Relaxed structures from a DFT study of Pd on W's site in free-standing monolayer 2H-WSe2

They can include metastable forms and reference structures, such as a clean host or a free molecule. Learned potentials proposed many of the starting structures, and made any amorphous part.

A slab (PdSe72W35, charge -2), relaxed in rev-vdW-DF2:
108
Lattice="19.8263 0 0 -9.9132 17.1701 0 0 0 19" pbc="T T F"
Se 8.184 16.172 7.674
Se 9.895 1.906 7.827
Se 13.2 1.911 7.81
Se 16.505 1.951 7.798
Se -1.639 4.814 7.815
Se 8.245 4.761 7.838
Se 11.559 4.77 7.821
Se 14.871 4.787 7.825
Se -3.301 7.641 7.825
Se 0 7.638 7.846
Se 3.299 7.631 7.838
Se 6.597 7.618 7.827
Se 9.91 7.626 7.821
Se 13.219 7.632 7.819
Se -4.947 10.492 7.825
Se -1.648 10.496 7.824
Se 1.648 10.492 7.819
Se 4.949 10.487 7.809
Se 8.254 10.477 7.81
Se 11.581 10.485 7.824
Se -6.565 13.345 7.815
Se 3.295 13.35 7.801
Se 6.599 13.335 7.765
Se 9.941 13.318 7.798
Se -3.3 13.353 7.846
Se -0.004 13.352 7.819
Se -1.656 16.213 7.838
Se 1.642 16.214 7.809
Se 4.934 16.218 7.765
Se 6.579 1.901 7.864
Se 4.935 4.748 7.864
Se 1.643 4.782 7.859
Se -4.951 16.203 7.859
Se -0.065 1.895 8.014
Se 3.251 1.878 7.951
Se -8.307 16.168 8.014
W 16.486 0.032 9.414
W 8.271 14.262 9.414
W 8.254 2.855 9.521
W 11.553 2.861 9.497
W 14.852 2.864 9.49
W 18.047 2.984 9.547
W -3.288 5.743 9.51
W -0.003 5.745 9.544
W 3.296 5.745 9.538
W 6.598 5.722 9.52
W 9.909 5.721 9.504
W 13.212 5.73 9.5
W -4.957 8.586 9.503
W -1.657 8.601 9.512
W 1.653 8.602 9.515
W 4.955 8.593 9.505
W 8.253 8.575 9.497
W 11.568 8.578 9.5
W -3.294 11.436 9.512
W 0.004 11.45 9.504
W 3.302 11.448 9.49
W 6.593 11.448 9.481
W 9.906 11.431 9.49
W -6.585 11.452 9.51
W 11.606 14.138 9.547
W -4.941 14.297 9.544
W -1.638 14.302 9.515
W 1.651 14.307 9.491
W 4.963 14.312 9.453
W -3.291 17.153 9.539
W 0.005 17.166 9.505
W 3.297 17.157 9.482
W 4.947 2.857 9.564
W 1.62 2.978 9.614
W -6.526 17.085 9.614
Pd 0.575 0.334 9.776
Se 8.421 16.308 10.949
Se 6.626 13.382 11.135
Se 4.989 16.218 11.135
Se 3.298 1.905 11.249
Se 6.619 1.901 11.217
Se 9.918 1.903 11.187
Se 13.207 1.9 11.167
Se 16.472 1.877 11.169
Se 4.955 4.783 11.217
Se 8.262 4.771 11.191
Se 11.564 4.767 11.179
Se 14.862 4.771 11.176
Se -3.312 7.645 11.189
Se 6.606 7.639 11.187
Se 9.91 7.632 11.179
Se 13.215 7.63 11.182
Se -0.005 7.668 11.2
Se 3.31 7.666 11.2
Se -4.949 10.481 11.189
Se -1.642 10.5 11.194
Se 1.661 10.512 11.187
Se 4.959 10.512 11.175
Se 8.248 10.488 11.167
Se 11.562 10.486 11.176
Se -3.276 13.333 11.2
Se 9.861 13.327 11.17
Se 0.02 13.353 11.187
Se 3.325 13.367 11.155
Se -1.62 16.205 11.2
Se 1.669 16.21 11.175
Se -0.061 2.114 11.326
Se -1.675 4.839 11.256
Se 1.659 4.867 11.267
Se -6.561 13.302 11.255
Se -8.116 16.061 11.325
Se -4.87 16.174 11.268
